Relaxed point defects in YNi4Zn2 (P42/mnm)

Each is one defect in a periodic cell, named by the atoms that it adds and removes. Nearby atoms may have rearranged, and its site needn't be the most stable one. Unless it was free, the lattice is the bulk crystal's, which may come from another functional.

One interstitial H atom (HNi16Y4Zn8), relaxed in r2SCAN with the lattice free:
29
Lattice="0 0 -7.7621 -7.0613 -0.004 19.4053 0.004 7.0613 -19.4053" pbc="T T T"
Ni -0.653 4.518 -17.487
Ni -2.538 6.403 -17.487
Zn -1.934 5.121 -15.549
Ni -0.631 4.534 -13.606
Ni -2.522 6.424 -13.606
Ni -0.985 2.891 -11.669
Zn -1.934 5.121 -11.664
Ni -4.165 6.071 -11.669
Ni -0.985 2.891 -7.782
Ni -4.165 6.071 -7.782
Zn -1.569 1.554 -5.844
Y -3.471 3.585 -5.844
Zn -5.502 5.487 -5.844
Zn -1.527 1.575 -1.963
Y -3.483 3.572 -1.963
Zn -5.481 5.529 -1.963
Ni -2.844 0.982 -0.034
Ni -6.073 4.212 -0.034
Zn -5.015 2.041 3.833
Ni -2.844 0.982 3.87
Ni -6.073 4.212 3.87
Ni -4.519 0.659 5.799
Ni -6.397 2.536 5.799
Zn -5.015 2.041 7.765
Ni -4.491 0.681 9.68
Ni -6.375 2.565 9.68
Y -7.018 0.037 11.6
H -6.115 0.94 13.561
Y -7.018 0.037 15.522
